Relaxed structures: Fm-3m InTe(100) on I4/mmm SnF4(001)

4 cells of InTe(100) on 5 of SnF4(001), with [01-1] along [120]; the film is strained by +3.7% and +3.7% in the plane and −2.0% along its normal. The learned potential PET-MAD placed the film on the substrate, for up to three pairs of terminations. DFT then relaxed up to 6 Å on each side of the interface, with the rest of the substrate held and the rest of the film rigid, and the same atoms of each slab alone.

The interface (100 F, 16 In, 25 Sn and 16 Te atoms), relaxed in r2SCAN+rVV10:
157
Lattice="4.0647 8.1294 0 -8.1294 4.0647 0 0 0 44.8" pbc="T T F"
F -4.076 4.065 6.991
F -0.011 4.065 6.991
F -4.076 8.13 6.991
F -0.011 8.13 6.991
F 4.053 8.13 6.991
F -0.002 2.03 8.853
F -6.101 4.061 8.854
Sn -4.068 4.061 8.868
F -2.037 4.061 8.854
Sn -0.004 4.061 8.868
F 2.028 4.061 8.854
F -4.066 6.095 8.853
F -0.002 6.095 8.853
Sn -4.068 8.126 8.868
F -2.037 8.126 8.854
Sn -0.004 8.126 8.868
F 2.028 8.126 8.854
Sn 4.061 8.126 8.868
F -4.066 10.159 8.853
F -0.002 10.159 8.853
F -0.004 0.003 10.758
F -4.069 4.067 10.758
F -0.004 4.067 10.758
F -4.069 8.132 10.758
F -0.004 8.132 10.758
F -2.034 2.034 10.891
F -6.099 6.099 10.891
F -2.034 6.099 10.891
F 2.03 6.099 10.891
F -2.034 10.163 10.891
F -4.065 2.032 12.783
Sn -2.032 2.032 12.783
F 0 2.032 12.783
F -6.097 4.065 12.783
F -2.032 4.065 12.783
F 2.032 4.065 12.783
Sn -6.097 6.097 12.783
F -4.065 6.097 12.783
Sn -2.032 6.097 12.783
F 0 6.097 12.783
Sn 2.032 6.097 12.783
F -2.032 8.129 12.783
F 2.032 8.129 12.783
F -4.065 10.162 12.783
Sn -2.032 10.162 12.783
F 0 0 14.686
F -2.032 2.032 14.683
F -4.065 4.065 14.686
F 0 4.065 14.686
F -6.097 6.097 14.683
F -2.032 6.097 14.683
F 2.032 6.097 14.683
F -4.065 8.129 14.686
F 0 8.129 14.686
F -2.032 10.162 14.683
Sn 0 0 16.586
F -4.065 2.032 16.586
F 0 2.032 16.586
F -6.097 4.065 16.586
Sn -4.065 4.065 16.586
F -2.032 4.065 16.586
Sn 0 4.065 16.586
F 2.032 4.065 16.586
F -4.065 6.097 16.586
F 0 6.097 16.586
Sn -4.065 8.129 16.586
F -2.032 8.129 16.586
Sn 0 8.129 16.586
F 2.032 8.129 16.586
F -4.065 10.162 16.586
F 0 0 18.486
F -2.032 2.032 18.489
F -4.065 4.065 18.486
F 0 4.065 18.486
F -6.097 6.097 18.489
F -2.032 6.097 18.489
F 2.032 6.097 18.489
F -4.065 8.129 18.486
F 0 8.129 18.486
F -2.032 10.162 18.489
F -4.065 2.032 20.389
Sn -2.032 2.032 20.389
F 0 2.032 20.389
F -6.097 4.065 20.389
F -2.032 4.065 20.389
F 2.032 4.065 20.389
Sn -6.097 6.097 20.389
F -4.065 6.097 20.389
Sn -2.032 6.097 20.389
F 0 6.097 20.389
Sn 2.032 6.097 20.389
F -2.032 8.129 20.389
F 2.032 8.129 20.389
F -4.065 10.162 20.389
Sn -2.032 10.162 20.389
F -4.069 4.119 22.02
F -0.02 0.066 22.24
F -2.067 2.026 22.294
F -0.042 3.989 22.305
F -6.127 6.118 22.291
F -2.042 6.075 22.295
F 2.039 6.112 22.275
F -3.92 8.132 22.27
F -2.036 10.161 22.293
F -0.084 8.122 22.404
Sn -3.981 4.036 24.014
F -6.024 8.202 24.017
Sn 4.043 8.136 24.13
Sn 0.109 4.023 24.194
F 0.163 6.029 24.236
F 2.032 7.984 24.193
Sn -4.016 8.167 24.159
F -4.021 10.196 24.153
F -0.101 2.014 24.309
Sn 0.004 8.044 24.296
F -6.255 4.152 24.522
F -2.024 8.141 24.456
F -4.087 6.281 24.574
F 0.129 9.923 24.719
F -1.72 4.188 24.777
F 0.671 3.864 26.071
F 3.758 8.139 26.078
F -4.223 8.55 26.059
F -0.022 7.647 26.192
F -3.971 4.066 26.73
In 2.276 5.881 27.473
In 0.229 1.825 27.82
Te -1.039 5.185 28.625
Te -2.618 10.847 28.568
In -3.847 3.962 28.735
Te -4.727 6.963 28.786
Te 1.078 9.166 28.793
In -1.814 8.017 28.9
In -0.663 4.975 31.465
In -2.823 11.053 31.452
In -4.699 6.924 31.61
In 1.585 8.989 31.564
Te 0.261 2.016 31.762
Te -3.878 3.994 31.764
Te 2.228 6.056 31.793
Te -1.881 8.05 31.838
Te -0.862 5.059 34.748
Te -4.927 7.092 34.748
Te 1.17 9.124 34.748
Te -2.894 11.156 34.748
In 0.162 2.01 34.896
In -3.903 4.042 34.896
In 2.194 6.074 34.896
In -1.871 8.107 34.896
In -0.864 5.054 37.756
In -4.928 7.086 37.756
In 1.169 9.118 37.756
In -2.896 11.151 37.756
Te 0.155 2.011 37.934
Te -3.91 4.043 37.934
Te 2.187 6.075 37.934
Te -1.878 8.108 37.934

The strained slab of Fm-3m InTe(100) alone (16 In and 16 Te atoms), relaxed in r2SCAN+rVV10:
32
Lattice="4.0647 8.1294 0 -8.1294 4.0647 0 0 0 22.4" pbc="T T F"
In 0.079 2.007 6.412
In 2.111 6.071 6.41
Te -4.784 6.981 6.445
Te -2.752 11.047 6.446
Te -1.149 5.163 6.463
Te 0.884 9.229 6.463
In -1.956 8.108 6.85
In -3.989 4.043 6.85
In -0.907 5.039 9.499
In -5.03 7.101 9.494
In 1.126 9.104 9.499
In -2.997 11.165 9.494
Te 0.069 2.013 9.561
Te 2.102 6.078 9.56
Te -3.982 4.039 9.732
Te -1.949 8.104 9.732
Te -0.945 5.078 12.705
Te -5.01 7.11 12.705
Te 1.087 9.143 12.705
Te -2.977 11.175 12.705
In 0.079 2.028 12.853
In -3.986 4.06 12.853
In 2.111 6.093 12.853
In -1.953 8.125 12.853
In -0.947 5.072 15.713
In -5.011 7.104 15.713
In 1.086 9.137 15.713
In -2.979 11.169 15.713
Te 0.072 2.029 15.891
Te -3.993 4.062 15.891
Te 2.104 6.094 15.891
Te -1.961 8.126 15.891
